Relaxed structures from a DFT study of interstitial H in amorphous InGaZnO4 of low density (5.53 g/cm³)

They can include metastable forms and reference structures, such as a clean host or a free molecule. Learned potentials proposed many of the starting structures, and made any amorphous part.

A periodic cell (Ga24HIn24O96Zn24, charge +1), relaxed in HSE06:
169
Lattice="13.1141 0 0 0 13.1141 0 0 0 13.1141" pbc="T T T"
Ga 7.292 3.441 0.007
O 5.538 2.994 0.367
O 11.457 5.963 0.424
In 9.424 6.321 0.442
O 11.751 10.255 0.533
O 7.911 1.687 0.553
O 3.539 5.25 0.63
Zn 0.559 10.07 0.647
O 12.659 0.693 0.695
H 0.285 1.354 0.729
O 1.841 2.16 0.714
Zn 1.89 4.118 0.856
O 6.084 12.328 0.911
O 3.703 8.214 1.046
O 6.47 9.256 0.976
O 8.177 4.646 1.079
Ga 4.676 9.82 1.103
In 7.633 11.001 1.092
O 2.264 12.286 1.335
O 9.935 0.547 1.723
O 6.111 6.526 1.696
Ga 4.287 6.607 1.651
Ga 2.551 0.899 1.874
In 10.725 9.212 2.009
O 4.371 1.089 2.129
Zn 4.748 3.06 2.14
Zn 12.302 5.84 2.206
O 9.313 7.596 2.151
O 9.325 10.675 2.161
Ga 11.665 0.733 2.317
Ga 8.432 1.509 2.341
O 12.301 7.786 2.42
O 1.237 9.776 2.433
O 0.857 4.646 2.466
O 4.244 10.758 2.644
Ga 2.424 11.125 2.77
O 11.77 2.482 2.884
Ga 7.623 4.515 2.907
In 5.436 12.614 2.939
In 7.311 7.736 2.986
O 8.901 3.077 3.197
O 1.565 1.263 3.34
O 3.4 6.485 3.273
O 6.911 11.199 3.285
Zn 0.494 2.811 3.399
O 6.068 3.741 3.363
O 7.184 0.802 3.474
O 3.338 3.65 3.518
Ga 2.255 5.103 3.612
Ga 0.088 8.909 3.568
O 12.272 12.815 3.64
O 11.191 5.198 3.73
Ga 10.573 3.478 3.84
Zn 9.893 6.647 3.824
O 8.056 5.955 3.901
O 5.503 8.258 3.889
O 11.641 9.893 3.926
Zn 8.726 10.928 3.998
O 8.023 9.096 4.512
O 2.026 11.639 4.457
Ga 4.448 7.05 4.676
In 5.983 10.059 4.738
Ga 11.51 11.541 4.712
In 0.884 0.185 5.007
In 4.781 3.634 5.06
Ga 6.81 1.151 5.227
O 0.44 8.205 5.216
O 9.806 11.902 5.244
O 1.656 5.493 5.294
O 4.942 11.82 5.329
O 4.988 1.587 5.356
O 0.28 2.191 5.435
O 10.342 7.273 5.61
O 10.453 3.383 5.696
O 5.121 5.638 5.657
O 3.395 8.03 5.785
Ga 1.76 7.227 6.018
Zn 3.076 11.588 6.012
O 7.204 2.739 6.106
Zn 8.8 8.421 6.123
O 12.686 11.932 6.091
Zn 1.331 3.728 6.205
In 11.001 5.367 6.4
Zn 11.954 8.212 6.351
O 7.344 12.982 6.468
Zn 3.591 1.292 6.715
O 3.122 3.245 6.753
O 5.981 9.705 6.806
O 2.107 0.124 6.894
In 11.984 2.2 6.96
O 12.695 4.188 7.075
In 8.885 2.989 7.216
In 9.195 12.363 7.237
Zn 4.295 8.858 7.292
O 7.648 7.312 7.425
O 8.901 10.033 7.397
In 5.705 11.934 7.384
In 5.901 6.009 7.514
O 10.135 1.379 7.571
O 3.526 10.598 7.622
Zn 6.08 2.166 7.679
O 9.421 4.909 7.747
O 11.933 6.711 7.711
Ga 12.546 11.189 7.744
O 1.6 7.116 7.805
O 11.899 9.468 7.768
O 4.957 0.678 8.124
O 5.376 4.019 8.194
Zn 0.353 5.636 8.155
In 7.236 9.384 8.458
O 10.943 11.868 8.45
O 12.626 1.156 8.644
O 4.675 7.376 8.592
Ga 8.654 6.276 8.66
In 3.384 3.724 8.845
Zn 10.303 9.953 8.797
O 7.526 2.682 8.917
O 0.799 11.37 8.958
In 1.427 0.408 9.11
O 1.593 4.639 9.227
Zn 2.76 7.427 9.246
Ga 2.608 10.786 9.166
O 6.469 11.189 9.16
O 7.012 5.715 9.416
Zn 11.718 7.602 9.398
O 8.682 13.057 9.352
In 10.811 0.525 9.62
O 2.907 1.911 9.704
O 9.737 7.285 9.688
Ga 6.401 4.039 9.953
Zn 4.572 0.422 10.114
O 2.412 9.218 10.132
O 3.048 12.279 10.064
Ga 7.935 1.533 10.324
Zn 5.825 7.173 10.271
O 7.129 8.517 10.285
O 9.239 10.015 10.416
Zn 7.832 11.665 10.486
O 4.609 4.328 10.647
O 12.723 6.311 10.701
O 11.976 9.131 10.681
Ga 1.129 5.353 10.851
Zn 0.613 9.843 10.86
O 6.429 0.649 11.017
O 0.723 0.869 11.14
O 9.667 1.629 11.091
O 2.584 6.557 11.055
Ga 8.807 8.16 11.069
O 7.419 3.356 11.323
O 11.256 12.512 11.604
In 2.299 2.06 11.749
Ga 3.886 5.421 11.926
O 4.92 7.039 11.939
In 10.6 10.437 11.944
O 1.837 4.127 12.003
O 3.795 0.629 12.147
O 7.996 6.845 12.19
In 2.996 8.424 12.173
O 0.94 11.312 12.193
Ga 12.986 12.802 12.204
In 12.178 7.555 12.331
O 8.66 11.693 12.436
Zn 2.917 11.963 12.37
O 10.131 8.312 12.507
O 0.915 8.513 12.58
O 3.869 10.299 12.621
In 9.569 0.44 12.762
In 5.671 0.935 13.008
Zn 6.453 7.493 13.112

A periodic cell (Ga24HIn24O96Zn24, charge +1), relaxed in r2SCAN:
169
Lattice="13.1141 0 0 0 13.1141 0 0 0 13.1141" pbc="T T T"
Ga 7.263 3.434 0.034
O 5.486 3 0.319
In 9.42 6.309 0.403
O 11.824 9.94 0.41
O 11.948 0.476 0.531
O 11.472 6.032 0.453
O 7.866 1.691 0.602
O 3.516 5.303 0.641
Zn 0.633 10.075 0.629
O 2.244 2.296 0.69
Zn 1.862 4.179 0.852
O 6.057 12.2 0.912
O 3.769 8.277 1.041
O 6.562 9.219 1.006
O 8.17 4.647 1.079
Ga 4.777 9.88 1.071
In 7.725 11.014 1.114
O 2.26 12.322 1.304
O 6.111 6.499 1.699
Ga 4.287 6.65 1.657
Ga 2.598 0.936 1.857
O 9.751 0.47 1.974
In 10.774 9.151 2.043
O 4.434 1.059 2.113
Zn 4.665 3.089 2.075
O 9.335 7.564 2.144
Zn 12.279 5.835 2.24
O 9.43 10.661 2.174
Ga 11.56 0.691 2.327
Ga 8.333 1.549 2.415
O 1.258 9.798 2.424
O 0.826 4.648 2.466
O 12.368 7.759 2.47
O 4.266 10.754 2.633
Ga 2.459 11.14 2.734
O 11.721 2.46 2.873
Ga 7.571 4.565 2.896
In 7.318 7.792 2.93
In 5.444 12.578 2.999
O 1.547 1.297 3.275
Zn 0.445 2.815 3.346
O 8.832 3.122 3.253
O 6.027 3.733 3.304
O 3.382 6.512 3.275
O 6.977 11.178 3.28
O 7.102 0.804 3.53
O 3.315 3.646 3.507
Ga 2.244 5.11 3.605
Ga 0.141 8.919 3.589
O 12.312 12.792 3.606
O 11.177 5.181 3.788
Zn 9.85 6.625 3.837
Ga 10.535 3.45 3.854
O 8.003 5.993 3.914
O 5.517 8.272 3.889
O 11.678 9.881 3.948
Zn 8.785 10.932 3.996
O 2.073 11.677 4.419
O 8.071 9.097 4.515
Ga 4.466 7.054 4.671
Ga 11.541 11.542 4.707
In 6.063 10.046 4.774
In 0.896 0.202 4.953
In 4.787 3.621 5.032
O 9.838 11.921 5.237
Ga 6.767 1.143 5.278
O 4.942 1.562 5.349
O 1.647 5.509 5.291
O 0.477 8.249 5.25
O 4.976 11.817 5.293
O 0.284 2.182 5.431
O 5.12 5.625 5.644
O 10.336 7.28 5.601
O 10.451 3.328 5.712
O 3.429 8.041 5.799
Ga 1.788 7.239 6.024
Zn 3.107 11.572 5.97
O 7.155 2.741 6.147
Zn 8.799 8.417 6.149
O 12.736 11.935 6.079
Zn 1.328 3.735 6.174
Zn 11.952 8.191 6.332
In 11.005 5.346 6.357
O 7.332 12.975 6.501
Zn 3.603 1.314 6.727
O 3.112 3.257 6.743
O 2.136 0.121 6.863
O 6.018 9.728 6.857
In 12.019 2.184 7.003
O 12.71 4.185 7.065
In 8.887 2.953 7.226
In 9.199 12.339 7.229
Zn 4.338 8.847 7.31
O 7.648 7.326 7.438
O 8.9 10.045 7.393
In 5.684 11.92 7.399
In 5.924 5.989 7.499
O 10.18 1.358 7.606
O 3.56 10.611 7.59
Zn 6.081 2.143 7.747
O 9.416 4.895 7.722
O 11.908 6.697 7.713
Ga 12.573 11.151 7.714
O 1.585 7.147 7.808
O 11.916 9.438 7.756
Zn 0.345 5.655 8.134
O 4.941 0.671 8.177
O 5.376 3.999 8.222
O 10.967 11.843 8.38
In 7.272 9.449 8.55
Ga 8.664 6.264 8.64
O 4.672 7.346 8.587
O 12.693 1.221 8.79
In 3.355 3.769 8.83
Zn 10.328 9.937 8.795
O 0.822 11.37 8.935
In 1.527 0.392 8.979
O 7.55 2.646 8.954
Ga 2.631 10.775 9.14
O 1.56 4.687 9.236
Zn 2.762 7.426 9.235
O 6.395 11.241 9.245
O 8.693 13.053 9.341
O 7.02 5.691 9.421
Zn 11.718 7.595 9.409
In 10.801 0.44 9.621
O 2.786 1.973 9.684
O 9.722 7.3 9.667
Ga 6.4 4.014 9.972
O 3.065 12.3 10.005
O 2.436 9.229 10.114
Zn 4.765 0.181 10.16
Zn 5.813 7.127 10.257
O 7.058 8.52 10.34
O 9.16 10.025 10.345
Ga 8.001 1.533 10.406
O 11.972 9.157 10.649
Zn 7.807 11.76 10.553
O 4.581 4.271 10.686
O 12.698 6.382 10.753
Zn 0.617 9.876 10.848
H 0.087 1.599 10.884
Ga 1.103 5.421 10.863
O 2.601 6.577 11.034
O 6.559 0.51 11.087
Ga 8.751 8.131 11.053
O 9.73 1.563 11.174
O 0.703 0.985 11.314
O 7.417 3.306 11.342
O 11.37 12.342 11.349
In 2.557 2.156 11.758
Ga 3.867 5.426 11.934
O 4.929 7.028 11.939
In 10.557 10.416 11.891
O 1.808 4.174 12.002
O 3.908 0.565 12.07
O 7.957 6.746 12.138
In 3.071 8.45 12.148
O 0.977 11.38 12.195
Ga 12.894 12.759 12.316
In 12.175 7.684 12.392
Zn 2.948 11.976 12.427
O 10.03 8.312 12.456
O 0.996 8.568 12.527
O 8.794 11.722 12.484
O 3.952 10.34 12.583
In 9.812 0.443 12.925
In 5.733 0.892 13.09
Zn 6.47 7.452 13.107

A periodic cell (Ga24HIn24O96Zn24, charge +1), relaxed in HSE06:
169
Lattice="13.1141 0 0 0 13.1141 0 0 0 13.1141" pbc="T T T"
Ga 7.316 3.409 0.042
O 5.558 2.937 0.365
O 11.465 5.974 0.374
In 9.432 6.301 0.433
O 11.927 0.517 0.524
O 11.765 10.289 0.504
O 7.957 1.693 0.59
O 3.534 5.286 0.58
Zn 0.556 10.065 0.639
O 2.386 2.324 0.712
Zn 1.858 4.179 0.812
O 6.101 12.287 0.935
O 3.727 8.229 1.032
O 6.52 9.266 0.979
O 8.17 4.655 1.085
Ga 4.725 9.825 1.09
In 7.7 11.031 1.097
O 2.243 12.35 1.311
Ga 4.296 6.614 1.634
O 6.119 6.541 1.672
Ga 2.582 0.948 1.895
O 9.751 0.421 1.991
In 10.754 9.177 1.954
Zn 4.678 3.019 2.105
O 9.333 7.566 2.143
O 4.389 1.037 2.237
Zn 12.279 5.845 2.169
O 9.333 10.584 2.185
Ga 11.552 0.674 2.33
O 12.356 7.793 2.348
Ga 8.356 1.522 2.417
O 0.841 4.657 2.441
O 1.247 9.81 2.423
O 4.24 10.762 2.61
Ga 2.437 11.157 2.729
O 11.683 2.437 2.901
Ga 7.572 4.545 2.905
In 7.323 7.775 2.952
In 5.449 12.57 2.991
O 1.453 1.3 3.244
Zn 0.399 2.841 3.327
O 8.823 3.106 3.253
O 6.001 3.774 3.316
O 3.421 6.452 3.258
O 6.938 11.172 3.31
O 7.101 0.814 3.527
O 3.292 3.616 3.545
Ga 0.103 8.905 3.536
Ga 2.244 5.091 3.601
O 12.289 12.781 3.618
O 11.16 5.184 3.664
Ga 10.519 3.476 3.849
Zn 9.856 6.615 3.836
O 8.004 5.982 3.902
O 5.514 8.262 3.886
O 11.647 9.857 3.91
Zn 8.759 10.899 4.005
O 2.095 11.739 4.402
O 8.034 9.074 4.539
Ga 4.472 7.033 4.66
Ga 11.536 11.508 4.694
In 6.034 10.032 4.784
In 0.865 0.207 4.944
In 4.765 3.634 5.037
O 0.45 8.207 5.184
O 9.838 11.876 5.244
Ga 6.808 1.158 5.275
O 1.648 5.503 5.282
O 4.962 11.798 5.336
O 4.999 1.612 5.429
O 0.277 2.18 5.454
O 10.328 7.243 5.614
O 10.459 3.407 5.714
O 5.122 5.623 5.664
O 3.417 8.02 5.762
Ga 1.772 7.241 5.997
Zn 3.08 11.576 5.985
O 12.754 11.871 6.052
O 7.237 2.728 6.156
Zn 1.335 3.734 6.184
Zn 8.78 8.382 6.156
Zn 11.95 8.197 6.304
In 10.995 5.352 6.438
O 7.347 12.969 6.489
Zn 3.603 1.308 6.739
O 3.116 3.251 6.763
O 2.122 0.131 6.865
O 5.99 9.706 6.86
In 12.042 2.205 7.029
O 12.725 4.187 7.115
In 9.205 12.345 7.215
In 8.921 2.973 7.258
Zn 4.299 8.826 7.292
O 8.884 10.034 7.402
In 5.699 11.931 7.383
In 5.917 5.982 7.517
O 7.644 7.289 7.454
O 10.21 1.387 7.598
O 3.5 10.564 7.585
Zn 6.106 2.147 7.721
O 11.943 6.713 7.685
Ga 12.568 11.135 7.703
O 9.437 4.893 7.807
O 1.584 7.205 7.784
O 11.891 9.428 7.755
Zn 0.379 5.682 8.144
O 4.961 0.671 8.176
O 5.391 3.998 8.236
O 10.966 11.854 8.349
In 7.249 9.454 8.524
O 4.657 7.334 8.587
Ga 8.656 6.272 8.692
O 12.703 1.203 8.785
In 3.387 3.73 8.837
Zn 10.304 9.97 8.791
O 0.802 11.354 8.934
In 1.519 0.381 8.98
O 7.559 2.651 8.961
Ga 2.604 10.751 9.141
O 1.685 4.782 9.212
O 6.41 11.248 9.218
Zn 2.737 7.39 9.255
Zn 11.737 7.649 9.349
O 8.719 13.056 9.317
O 7.016 5.693 9.448
In 10.821 0.437 9.615
O 2.764 1.972 9.704
O 9.749 7.307 9.684
Ga 6.419 4.008 9.978
O 3.048 12.294 9.962
Zn 4.749 0.17 10.139
O 2.411 9.213 10.138
Zn 5.834 7.182 10.23
O 7.124 8.526 10.306
Ga 8.026 1.534 10.393
O 9.202 10.036 10.391
Zn 7.827 11.772 10.54
O 12.746 6.353 10.649
O 4.602 4.267 10.704
O 11.981 9.148 10.656
Ga 1.127 5.365 10.863
Zn 0.6 9.91 10.858
H 0.089 1.638 11.025
O 6.581 0.51 11.062
O 2.602 6.554 11.098
Ga 8.819 8.176 11.068
O 9.744 1.547 11.161
O 7.429 3.302 11.349
O 11.392 12.352 11.319
O 0.7 0.976 11.369
In 2.541 2.126 11.776
Ga 3.971 5.487 11.913
O 4.964 7.084 11.916
In 10.594 10.452 11.909
O 1.592 4.049 12.002
O 3.924 0.547 12.052
O 8.022 6.84 12.173
In 2.996 8.452 12.17
O 0.976 11.382 12.204
In 12.178 7.571 12.284
Ga 12.874 12.741 12.349
O 10.138 8.344 12.505
O 8.794 11.746 12.49
Zn 2.938 11.976 12.482
O 0.915 8.549 12.552
O 3.901 10.314 12.614
In 9.806 0.459 12.933
In 5.766 0.893 13.025
Zn 6.492 7.513 13.097

A periodic cell (Ga24HIn24O96Zn24, charge -1), relaxed in r2SCAN:
169
Lattice="13.1141 0 0 0 13.1141 0 0 0 13.1141" pbc="T T T"
Ga 7.239 3.442 0.05
O 5.458 3.03 0.331
O 11.416 6.006 0.426
In 9.372 6.307 0.412
O 11.806 9.898 0.412
O 11.974 0.435 0.528
O 7.838 1.699 0.597
Zn 0.615 10.084 0.636
O 2.176 2.263 0.714
O 3.553 5.29 0.663
Zn 1.884 4.161 0.885
O 6.044 12.248 0.912
O 6.544 9.269 0.975
O 8.158 4.633 1.108
O 3.781 8.238 1.097
Ga 4.745 9.867 1.096
In 7.706 11.054 1.097
O 2.265 12.261 1.304
O 6.214 6.547 1.644
Ga 4.386 6.615 1.671
Ga 2.573 0.88 1.837
O 9.754 0.485 1.947
O 4.396 1.09 2.127
Zn 4.532 3.152 2.057
O 9.305 7.581 2.138
In 10.747 9.175 2.068
Zn 12.287 5.787 2.197
O 9.417 10.7 2.159
Ga 11.577 0.663 2.324
Ga 8.324 1.551 2.394
O 0.691 4.524 2.373
O 1.229 9.762 2.429
O 12.227 7.712 2.47
O 4.261 10.753 2.658
Ga 2.434 11.102 2.756
O 11.73 2.41 2.913
Ga 7.515 4.556 2.925
H 1.383 6.865 3.022
In 7.331 7.804 2.954
In 5.423 12.606 2.983
O 1.524 1.193 3.264
Zn 0.529 2.79 3.303
O 8.803 3.116 3.266
O 5.92 3.782 3.291
O 3.789 6.231 3.339
O 6.972 11.216 3.271
O 3.048 3.733 3.435
O 7.077 0.834 3.519
Ga 2.062 5.439 3.466
Ga 0.164 8.756 3.558
O 12.306 12.741 3.602
Ga 10.531 3.424 3.838
O 11.159 5.163 3.794
Zn 9.862 6.618 3.81
O 8.002 5.986 3.923
O 5.555 8.311 3.927
O 11.707 9.818 3.954
Zn 8.782 10.982 3.985
O 2.075 11.631 4.448
O 8.096 9.137 4.51
Ga 4.561 7.053 4.734
Ga 11.564 11.478 4.703
In 6.073 10.098 4.779
In 4.534 3.707 4.942
In 0.897 0.166 4.975
O 9.865 11.905 5.241
Ga 6.729 1.202 5.263
O 1.732 5.506 5.315
O 0.482 8.251 5.29
O 4.974 11.856 5.309
O 4.913 1.666 5.363
O 0.31 2.165 5.402
O 10.343 7.28 5.587
O 10.455 3.311 5.701
O 5.171 5.606 5.704
O 3.445 8.034 5.796
Ga 1.803 7.222 6.033
Zn 3.11 11.607 6.01
Zn 1.331 3.742 6.087
Zn 8.823 8.434 6.132
O 12.739 11.897 6.081
O 7.202 2.749 6.15
In 11.021 5.343 6.32
Zn 11.955 8.197 6.34
O 7.332 12.99 6.459
Zn 3.579 1.323 6.748
O 3.09 3.271 6.761
O 6.018 9.74 6.85
O 2.131 0.11 6.901
In 12.016 2.173 6.935
O 12.713 4.183 7.019
In 8.905 2.952 7.237
In 9.202 12.371 7.223
Zn 4.342 8.852 7.31
O 7.668 7.339 7.434
O 8.912 10.048 7.379
In 5.708 11.947 7.418
In 5.943 5.973 7.536
O 10.168 1.341 7.577
O 3.564 10.606 7.612
Zn 6.082 2.189 7.71
O 9.44 4.901 7.707
O 11.925 6.684 7.708
Ga 12.572 11.161 7.735
O 1.613 7.118 7.826
O 11.92 9.437 7.775
Zn 0.366 5.622 8.112
O 4.962 0.696 8.159
O 5.378 3.992 8.247
O 10.957 11.844 8.391
In 7.284 9.427 8.527
O 12.658 1.155 8.649
Ga 8.688 6.269 8.624
O 4.69 7.358 8.598
Zn 10.325 9.944 8.79
In 3.358 3.763 8.856
O 7.56 2.663 8.962
O 0.811 11.353 8.966
In 1.444 0.41 9.15
Ga 2.624 10.781 9.154
O 6.457 11.222 9.219
O 1.53 4.628 9.257
Zn 2.778 7.443 9.253
O 8.703 13.073 9.348
O 7.05 5.694 9.419
Zn 11.742 7.583 9.407
In 10.836 0.471 9.623
O 2.92 1.929 9.715
O 9.739 7.297 9.662
Ga 6.413 4.02 9.98
O 2.436 9.227 10.132
O 3.071 12.274 10.053
Zn 4.629 0.392 10.152
Zn 5.81 7.114 10.279
O 7.061 8.511 10.329
O 9.169 10.018 10.342
Ga 7.995 1.54 10.413
Zn 7.815 11.769 10.54
O 4.615 4.349 10.663
O 11.974 9.129 10.663
O 12.694 6.364 10.77
Ga 1.099 5.404 10.871
Zn 0.619 9.852 10.866
O 2.59 6.572 11.033
Ga 8.755 8.128 11.041
O 6.508 0.574 11.064
O 0.765 0.875 11.206
O 9.728 1.576 11.173
O 7.427 3.335 11.359
O 11.352 12.347 11.356
In 2.364 2.082 11.772
Ga 3.84 5.4 11.949
In 10.566 10.413 11.889
O 1.889 4.194 12.01
O 4.906 7.041 11.953
O 3.861 0.586 12.107
O 7.942 6.738 12.111
In 3.05 8.416 12.197
O 0.944 11.324 12.206
Ga 12.946 12.817 12.234
Zn 2.918 11.96 12.347
In 12.148 7.671 12.414
O 10.001 8.316 12.455
O 8.78 11.731 12.465
O 0.981 8.525 12.565
O 3.908 10.311 12.614
In 9.868 0.426 12.899
In 5.695 0.93 13.075
Zn 6.478 7.526 13.067

A periodic cell (Ga24HIn24O96Zn24, charge -1), relaxed in HSE06:
169
Lattice="13.1141 0 0 0 13.1141 0 0 0 13.1141" pbc="T T T"
Ga 7.292 3.419 0.054
O 5.535 2.953 0.384
O 11.395 6.01 0.396
In 9.364 6.318 0.426
O 11.777 9.973 0.435
O 11.95 0.457 0.512
O 7.948 1.702 0.577
O 3.586 5.282 0.632
Zn 0.584 10.092 0.649
O 2.262 2.261 0.712
Zn 1.919 4.15 0.873
O 6.508 9.327 0.901
O 6.11 12.328 0.931
O 8.152 4.642 1.116
O 3.763 8.219 1.079
Ga 4.715 9.844 1.085
In 7.703 11.053 1.08
O 2.256 12.273 1.305
O 6.216 6.601 1.641
Ga 4.39 6.607 1.657
Ga 2.559 0.881 1.864
O 9.759 0.435 1.964
In 10.737 9.169 2.048
Zn 4.574 3.075 2.098
O 4.354 1.066 2.242
Zn 12.291 5.787 2.157
O 9.298 7.571 2.153
O 9.368 10.643 2.161
Ga 11.574 0.65 2.319
Ga 8.35 1.519 2.394
O 0.715 4.526 2.35
O 12.232 7.725 2.422
O 1.228 9.773 2.439
O 4.255 10.764 2.625
Ga 2.432 11.113 2.752
O 11.702 2.391 2.926
Ga 7.532 4.522 2.939
H 1.372 6.857 3.033
In 7.343 7.759 3.005
In 5.441 12.597 2.967
O 1.452 1.2 3.238
Zn 0.487 2.805 3.279
O 8.809 3.092 3.261
O 5.921 3.796 3.317
O 3.78 6.235 3.32
O 6.951 11.203 3.288
O 7.079 0.839 3.514
O 3.054 3.732 3.472
Ga 2.063 5.427 3.474
Ga 0.152 8.749 3.539
O 12.296 12.729 3.598
O 11.157 5.153 3.704
Ga 10.528 3.438 3.841
Zn 9.879 6.595 3.82
O 8.015 5.955 3.931
O 5.564 8.301 3.94
O 11.694 9.808 3.931
Zn 8.771 10.952 3.984
O 2.104 11.686 4.431
O 8.079 9.114 4.529
Ga 4.55 7.044 4.721
Ga 11.563 11.462 4.69
In 6.063 10.087 4.787
In 0.881 0.173 4.964
In 4.53 3.718 4.957
O 9.867 11.875 5.239
Ga 6.759 1.218 5.257
O 1.722 5.505 5.318
O 0.469 8.241 5.27
O 4.978 11.841 5.346
O 4.961 1.714 5.439
O 0.297 2.159 5.42
O 10.348 7.242 5.61
O 10.458 3.372 5.709
O 5.157 5.613 5.714
O 3.436 8.026 5.774
Ga 1.796 7.227 6.016
Zn 3.098 11.618 6.022
O 7.258 2.747 6.149
Zn 1.333 3.736 6.087
Zn 8.818 8.406 6.144
O 12.749 11.874 6.058
In 11.01 5.346 6.4
Zn 11.965 8.19 6.354
O 7.354 12.996 6.446
Zn 3.575 1.329 6.769
O 3.085 3.273 6.783
O 2.122 0.122 6.894
O 6.004 9.728 6.85
In 12.029 2.19 6.956
O 12.716 4.185 7.043
In 9.218 12.385 7.201
In 8.922 2.963 7.258
Zn 4.319 8.849 7.294
O 7.654 7.303 7.437
O 8.904 10.031 7.383
In 5.734 11.965 7.398
In 5.919 5.976 7.546
O 10.186 1.363 7.558
O 3.512 10.574 7.607
Zn 6.082 2.211 7.679
O 11.942 6.689 7.725
Ga 12.566 11.162 7.717
O 9.45 4.891 7.778
O 1.621 7.134 7.808
O 11.907 9.449 7.769
Zn 0.393 5.63 8.11
O 4.98 0.694 8.156
O 5.369 4.001 8.255
O 10.954 11.861 8.36
In 7.273 9.432 8.505
O 4.674 7.358 8.595
O 12.655 1.165 8.665
Ga 8.663 6.265 8.655
Zn 10.316 9.965 8.784
In 3.359 3.747 8.867
O 7.552 2.671 8.96
O 0.793 11.366 8.954
Ga 2.593 10.774 9.146
In 1.429 0.407 9.16
O 6.471 11.231 9.186
O 1.572 4.664 9.26
Zn 2.756 7.442 9.264
O 8.721 13.085 9.319
O 7.027 5.694 9.431
Zn 11.728 7.562 9.429
In 10.842 0.467 9.617
O 2.902 1.926 9.715
O 9.729 7.299 9.668
Ga 6.41 4.018 9.985
O 3.048 12.269 10.035
Zn 4.615 0.371 10.126
O 2.408 9.228 10.14
Zn 5.813 7.15 10.264
O 7.09 8.518 10.297
Ga 8.011 1.544 10.39
O 9.185 10.036 10.359
Zn 7.84 11.773 10.511
O 4.616 4.334 10.677
O 11.967 9.121 10.673
O 12.703 6.35 10.774
Ga 1.1 5.383 10.885
Zn 0.601 9.86 10.887
O 6.539 0.562 11.04
Ga 8.774 8.151 11.046
O 2.58 6.57 11.059
O 0.777 0.872 11.22
O 9.735 1.567 11.155
O 11.36 12.348 11.33
O 7.421 3.326 11.36
In 2.371 2.07 11.774
Ga 3.871 5.435 11.932
O 4.909 7.068 11.934
In 10.572 10.433 11.899
O 1.846 4.157 12.01
O 3.886 0.579 12.082
O 7.958 6.782 12.128
In 3.012 8.42 12.201
O 0.925 11.336 12.216
Ga 12.928 12.827 12.229
In 12.138 7.658 12.396
Zn 2.9 11.966 12.361
O 10.02 8.334 12.464
O 8.797 11.748 12.476
O 0.949 8.528 12.58
O 3.869 10.304 12.618
In 9.848 0.452 12.906
In 5.734 0.919 13.003
Zn 6.477 7.566 13.06
